Relaxed crystal structures

Hf5Nb3 (Im-3m), relaxed in r2SCAN:
{"group": "Im-3m", "cell": {"a": 8.737}, "sites": [["Hf", "8c", 0.25, 0.25, 0.25], ["Hf", "12e", 0.2554, 0, 0], ["Nb", "12d", 0.25, 0, 0.5]]}

Hf5Nb3 (Pmmn), relaxed in r2SCAN:
{"group": "Pmmn", "origin": 2, "cell": {"a": 3.29, "b": 4.956, "c": 20.347}, "sites": [["Hf", "2a", 0.25, 0.25, 0.0202], ["Hf", "2b", 0.75, 0.25, 0.1534], ["Hf", "2a", 0.25, 0.25, 0.2839], ["Nb", "2b", 0.75, 0.25, 0.3961], ["Nb", "2a", 0.25, 0.25, 0.5005], ["Nb", "2b", 0.75, 0.25, 0.6142], ["Hf", "2a", 0.25, 0.25, 0.7471], ["Hf", "2b", 0.75, 0.25, 0.8846]]}

Hf5Nb3 (Pmmn), relaxed in r2SCAN:
{"group": "Pmmn", "origin": 2, "cell": {"a": 3.243, "b": 4.978, "c": 102.838}, "sites": [["Hf", "2a", 0.25, 0.25, 0.0044], ["Hf", "2b", 0.75, 0.25, 0.0313], ["Hf", "2a", 0.25, 0.25, 0.0583], ["Hf", "2b", 0.75, 0.25, 0.0852], ["Hf", "2a", 0.25, 0.25, 0.1122], ["Hf", "2b", 0.75, 0.25, 0.1391], ["Hf", "2a", 0.25, 0.25, 0.166], ["Hf", "2b", 0.75, 0.25, 0.193], ["Hf", "2a", 0.25, 0.25, 0.2199], ["Hf", "2b", 0.75, 0.25, 0.2468], ["Hf", "2a", 0.25, 0.25, 0.2736], ["Hf", "2b", 0.75, 0.25, 0.3], ["Hf", "2a", 0.25, 0.25, 0.3259], ["Nb", "2b", 0.75, 0.25, 0.3484], ["Nb", "2a", 0.25, 0.25, 0.3691], ["Nb", "2b", 0.75, 0.25, 0.3909], ["Nb", "2a", 0.25, 0.25, 0.4127], ["Nb", "2b", 0.75, 0.25, 0.4345], ["Nb", "2a", 0.25, 0.25, 0.4563], ["Nb", "2b", 0.75, 0.25, 0.4782], ["Nb", "2a", 0.25, 0.25, 0.5], ["Nb", "2b", 0.75, 0.25, 0.5219], ["Nb", "2a", 0.25, 0.25, 0.5436], ["Nb", "2b", 0.75, 0.25, 0.5655], ["Nb", "2a", 0.25, 0.25, 0.5874], ["Nb", "2b", 0.75, 0.25, 0.6091], ["Nb", "2a", 0.25, 0.25, 0.6311], ["Nb", "2b", 0.75, 0.25, 0.6538], ["Hf", "2a", 0.25, 0.25, 0.6804], ["Hf", "2b", 0.75, 0.25, 0.7078], ["Hf", "2a", 0.25, 0.25, 0.7349], ["Hf", "2b", 0.75, 0.25, 0.7619], ["Hf", "2a", 0.25, 0.25, 0.7889], ["Hf", "2b", 0.75, 0.25, 0.8158], ["Hf", "2a", 0.25, 0.25, 0.8428], ["Hf", "2b", 0.75, 0.25, 0.8697], ["Hf", "2a", 0.25, 0.25, 0.8966], ["Hf", "2b", 0.75, 0.25, 0.9236], ["Hf", "2a", 0.25, 0.25, 0.9505], ["Hf", "2b", 0.75, 0.25, 0.9775]]}

Hf5Nb3 (R-3m), relaxed in r2SCAN:
{"group": "R-3m", "cell": {"a": 4.89, "c": 23.923}, "sites": [["Nb", "3a", 0, 0, 0], ["Nb", "6c", 0, 0, 0.1116], ["Hf", "6c", 0, 0, 0.2379], ["Hf", "6c", 0, 0, 0.3728], ["Hf", "3b", 0, 0, 0.5]]}

Hf5Nb3 (P3m1), relaxed in r2SCAN:
{"group": "P3m1", "cell": {"a": 4.861, "c": 24.164}, "sites": [["Hf", "1a", 0, 0, 0.0625], ["Hf", "1a", 0, 0, 0.1876], ["Hf", "1a", 0, 0, 0.3134], ["Hf", "1a", 0, 0, 0.4394], ["Hf", "1a", 0, 0, 0.5644], ["Hf", "1a", 0, 0, 0.6893], ["Hf", "1a", 0, 0, 0.815], ["Hf", "1a", 0, 0, 0.9395], ["Nb", "1b", "1/3", "2/3", 0.0194], ["Nb", "1b", "1/3", "2/3", 0.1359], ["Nb", "1b", "1/3", "2/3", 0.2564], ["Hf", "1b", "1/3", "2/3", 0.3818], ["Hf", "1b", "1/3", "2/3", 0.5152], ["Nb", "1b", "1/3", "2/3", 0.6415], ["Nb", "1b", "1/3", "2/3", 0.7596], ["Hf", "1b", "1/3", "2/3", 0.887], ["Nb", "1c", "2/3", "1/3", 0.9864], ["Hf", "1c", "2/3", "1/3", 0.1129], ["Hf", "1c", "2/3", "1/3", 0.2459], ["Nb", "1c", "2/3", "1/3", 0.3699], ["Nb", "1c", "2/3", "1/3", 0.4869], ["Hf", "1c", "2/3", "1/3", 0.6131], ["Hf", "1c", "2/3", "1/3", 0.7461], ["Nb", "1c", "2/3", "1/3", 0.8703]]}

Hf5Nb3 (C2/m), relaxed in r2SCAN:
{"group": "C2/m", "cell": {"a": 5.308, "b": 3.241, "c": 192.761, "beta": 89.98}, "sites": [["Hf", "4i", 0.1734, 0, 0.0066], ["Hf", "4i", 0.8268, 0, 0.0198], ["Hf", "4i", 0.1737, 0, 0.033], ["Hf", "4i", 0.827, 0, 0.0462], ["Hf", "4i", 0.1739, 0, 0.0594], ["Hf", "4i", 0.8272, 0, 0.0726], ["Hf", "4i", 0.1741, 0, 0.0858], ["Hf", "4i", 0.8273, 0, 0.099], ["Hf", "4i", 0.1742, 0, 0.1122], ["Hf", "4i", 0.8274, 0, 0.1254], ["Hf", "4i", 0.1741, 0, 0.1386], ["Hf", "4i", 0.8273, 0, 0.1518], ["Hf", "4i", 0.174, 0, 0.165], ["Hf", "4i", 0.8271, 0, 0.1782], ["Hf", "4i", 0.1738, 0, 0.1914], ["Hf", "4i", 0.8268, 0, 0.2046], ["Hf", "4i", 0.1734, 0, 0.2178], ["Hf", "4i", 0.8265, 0, 0.231], ["Hf", "4i", 0.173, 0, 0.2442], ["Hf", "4i", 0.8261, 0, 0.2574], ["Hf", "4i", 0.1729, 0, 0.2706], ["Hf", "4i", 0.8263, 0, 0.2838], ["Hf", "4i", 0.1713, 0, 0.2969], ["Hf", "4i", 0.8251, 0, 0.3102], ["Hf", "4i", 0.1773, 0, 0.3234], ["Nb", "4i", 0.75, 0, 0.3359], ["Nb", "4i", 0.248, 0, 0.3469], ["Nb", "4i", 0.7554, 0, 0.3583], ["Nb", "4i", 0.2539, 0, 0.3696], ["Nb", "4i", 0.7544, 0, 0.381], ["Nb", "4i", 0.2532, 0, 0.3923], ["Nb", "4i", 0.7535, 0, 0.4037], ["Nb", "4i", 0.2522, 0, 0.415], ["Nb", "4i", 0.7525, 0, 0.4263], ["Nb", "4i", 0.2516, 0, 0.4377], ["Nb", "4i", 0.7516, 0, 0.449], ["Nb", "4i", 0.2511, 0, 0.4603], ["Nb", "4i", 0.7507, 0, 0.4717], ["Nb", "4i", 0.2504, 0, 0.483], ["Nb", "4i", 0.7502, 0, 0.4943]]}

Hf5Nb3 (Pmma), relaxed in r2SCAN:
{"group": "Pmma", "cell": {"a": 4.961, "b": 3.293, "c": 20.325}, "sites": [["Hf", "2e", 0.25, 0, 0.0875], ["Hf", "2f", 0.25, 0.5, 0.2209], ["Nb", "2e", 0.25, 0, 0.341], ["Nb", "2f", 0.25, 0.5, 0.4444], ["Nb", "2e", 0.25, 0, 0.5536], ["Hf", "2f", 0.25, 0.5, 0.6777], ["Hf", "2e", 0.25, 0, 0.8168], ["Hf", "2f", 0.25, 0.5, 0.9528]]}

Hf5Nb3 (Pmma), relaxed in r2SCAN:
{"group": "Pmma", "cell": {"a": 4.982, "b": 3.244, "c": 102.741}, "sites": [["Hf", "2e", 0.25, 0, 0.0179], ["Hf", "2f", 0.25, 0.5, 0.0448], ["Hf", "2e", 0.25, 0, 0.0718], ["Hf", "2f", 0.25, 0.5, 0.0988], ["Hf", "2e", 0.25, 0, 0.1257], ["Hf", "2f", 0.25, 0.5, 0.1527], ["Hf", "2e", 0.25, 0, 0.1796], ["Hf", "2f", 0.25, 0.5, 0.2066], ["Hf", "2e", 0.25, 0, 0.2335], ["Hf", "2f", 0.25, 0.5, 0.2604], ["Hf", "2e", 0.25, 0, 0.2871], ["Hf", "2f", 0.25, 0.5, 0.3136], ["Nb", "2e", 0.25, 0, 0.3374], ["Nb", "2f", 0.25, 0.5, 0.3581], ["Nb", "2e", 0.25, 0, 0.3798], ["Nb", "2f", 0.25, 0.5, 0.4019], ["Nb", "2e", 0.25, 0, 0.4235], ["Nb", "2f", 0.25, 0.5, 0.4453], ["Nb", "2e", 0.25, 0, 0.4673], ["Nb", "2f", 0.25, 0.5, 0.4891], ["Nb", "2e", 0.25, 0, 0.5109], ["Nb", "2f", 0.25, 0.5, 0.5328], ["Nb", "2e", 0.25, 0, 0.5545], ["Nb", "2f", 0.25, 0.5, 0.5765], ["Nb", "2e", 0.25, 0, 0.5984], ["Nb", "2f", 0.25, 0.5, 0.62], ["Nb", "2e", 0.25, 0, 0.6418], ["Hf", "2f", 0.25, 0.5, 0.6665], ["Hf", "2e", 0.25, 0, 0.6941], ["Hf", "2f", 0.25, 0.5, 0.7212], ["Hf", "2e", 0.25, 0, 0.7483], ["Hf", "2f", 0.25, 0.5, 0.7752], ["Hf", "2e", 0.25, 0, 0.8022], ["Hf", "2f", 0.25, 0.5, 0.8292], ["Hf", "2e", 0.25, 0, 0.8561], ["Hf", "2f", 0.25, 0.5, 0.8831], ["Hf", "2e", 0.25, 0, 0.91], ["Hf", "2f", 0.25, 0.5, 0.937], ["Hf", "2e", 0.25, 0, 0.964], ["Hf", "2f", 0.25, 0.5, 0.9909]]}

Hf5Nb3 (Pmmn), relaxed in r2SCAN:
{"group": "Pmmn", "origin": 2, "cell": {"a": 3.316, "b": 4.962, "c": 20.125}, "sites": [["Hf", "2a", 0.25, 0.25, 0.0198], ["Hf", "2b", 0.75, 0.25, 0.1549], ["Nb", "2a", 0.25, 0.25, 0.2777], ["Nb", "2b", 0.75, 0.25, 0.3844], ["Nb", "2a", 0.25, 0.25, 0.4942], ["Hf", "2b", 0.75, 0.25, 0.6151], ["Hf", "2a", 0.25, 0.25, 0.746], ["Hf", "2b", 0.75, 0.25, 0.8838]]}

Hf5Nb3 (Immm), relaxed in r2SCAN:
{"group": "Immm", "cell": {"a": 3.354, "b": 4.948, "c": 19.96}, "sites": [["Nb", "2a", 0, 0, 0], ["Nb", "4j", 0.5, 0, 0.1083], ["Hf", "4i", 0, 0, 0.2324], ["Hf", "4j", 0.5, 0, 0.37], ["Hf", "2c", 0.5, 0.5, 0]]}

Hf5Nb3 (Immm), relaxed in PBEsol:
{"group": "Immm", "cell": {"a": 3.335, "b": 4.862, "c": 19.719}, "sites": [["Nb", "2a", 0, 0, 0], ["Nb", "4j", 0.5, 0, 0.1094], ["Hf", "4i", 0, 0, 0.233], ["Hf", "4j", 0.5, 0, 0.3706], ["Hf", "2c", 0.5, 0.5, 0]]}

Hf5Nb3 (Pmma), relaxed in PBEsol:
{"group": "Pmma", "cell": {"a": 4.924, "b": 3.208, "c": 101.727}, "sites": [["Hf", "2e", 0.25, 0, 0.0178], ["Hf", "2f", 0.25, 0.5, 0.0447], ["Hf", "2e", 0.25, 0, 0.0716], ["Hf", "2f", 0.25, 0.5, 0.0985], ["Hf", "2e", 0.25, 0, 0.1254], ["Hf", "2f", 0.25, 0.5, 0.1523], ["Hf", "2e", 0.25, 0, 0.1792], ["Hf", "2f", 0.25, 0.5, 0.2061], ["Hf", "2e", 0.25, 0, 0.2329], ["Hf", "2f", 0.25, 0.5, 0.2597], ["Hf", "2e", 0.25, 0, 0.2864], ["Hf", "2f", 0.25, 0.5, 0.3127], ["Nb", "2e", 0.25, 0, 0.3365], ["Nb", "2f", 0.25, 0.5, 0.3573], ["Nb", "2e", 0.25, 0, 0.3792], ["Nb", "2f", 0.25, 0.5, 0.4013], ["Nb", "2e", 0.25, 0, 0.4231], ["Nb", "2f", 0.25, 0.5, 0.4451], ["Nb", "2e", 0.25, 0, 0.4671], ["Nb", "2f", 0.25, 0.5, 0.489], ["Nb", "2e", 0.25, 0, 0.511], ["Nb", "2f", 0.25, 0.5, 0.5329], ["Nb", "2e", 0.25, 0, 0.5548], ["Nb", "2f", 0.25, 0.5, 0.5769], ["Nb", "2e", 0.25, 0, 0.5989], ["Nb", "2f", 0.25, 0.5, 0.6206], ["Nb", "2e", 0.25, 0, 0.6425], ["Hf", "2f", 0.25, 0.5, 0.6671], ["Hf", "2e", 0.25, 0, 0.6948], ["Hf", "2f", 0.25, 0.5, 0.7219], ["Hf", "2e", 0.25, 0, 0.7489], ["Hf", "2f", 0.25, 0.5, 0.7758], ["Hf", "2e", 0.25, 0, 0.8027], ["Hf", "2f", 0.25, 0.5, 0.8296], ["Hf", "2e", 0.25, 0, 0.8565], ["Hf", "2f", 0.25, 0.5, 0.8834], ["Hf", "2e", 0.25, 0, 0.9103], ["Hf", "2f", 0.25, 0.5, 0.9372], ["Hf", "2e", 0.25, 0, 0.9641], ["Hf", "2f", 0.25, 0.5, 0.9909]]}

Hf5Nb3 (Pmmn), relaxed in r2SCAN:
{"group": "Pmmn", "origin": 2, "cell": {"a": 3.262, "b": 4.985, "c": 40.853}, "sites": [["Hf", "2a", 0.25, 0.25, 0.0108], ["Hf", "2a", 0.25, 0.25, 0.1458], ["Hf", "2a", 0.25, 0.25, 0.2793], ["Hf", "2a", 0.25, 0.25, 0.7399], ["Hf", "2a", 0.25, 0.25, 0.8756], ["Hf", "2b", 0.25, 0.75, 0.0568], ["Hf", "2b", 0.25, 0.75, 0.1922], ["Hf", "2b", 0.25, 0.75, 0.3296], ["Hf", "2b", 0.25, 0.75, 0.7872], ["Hf", "2b", 0.25, 0.75, 0.9216], ["Nb", "2a", 0.25, 0.25, 0.3905], ["Nb", "2a", 0.25, 0.25, 0.5005], ["Nb", "2a", 0.25, 0.25, 0.6086], ["Nb", "2b", 0.25, 0.75, 0.4457], ["Nb", "2b", 0.25, 0.75, 0.555], ["Nb", "2b", 0.25, 0.75, 0.6612]]}
